Relaxed crystal structures

Zr3N2I4 (P3m1), relaxed in r2SCAN+rVV10:
{"group": "P3m1", "cell": {"a": 3.747, "c": 17.911}, "sites": [["Zr", "1b", "1/3", "2/3", 0.9293], ["Zr", "1c", "2/3", "1/3", 0.0696], ["N", "1b", "1/3", "2/3", 0.048], ["N", "1c", "2/3", "1/3", 0.9509], ["I", "1a", 0, 0, 0.1931], ["I", "1a", 0, 0, 0.8059], ["Zr", "1a", 0, 0, 0.4996], ["I", "1b", "1/3", "2/3", 0.3901], ["I", "1b", "1/3", "2/3", 0.6091]]}

ZrNI (P42/nmc), relaxed in r2SCAN+rVV10:
{"group": "P4_2/nmc", "origin": 1, "cell": {"a": 3.911, "c": 18.995}, "sites": [["Zr", "4c", 0, 0, 0.2034], ["N", "4d", 0, 0.5, 0.2571], ["I", "4d", 0, 0.5, 0.0836]]}
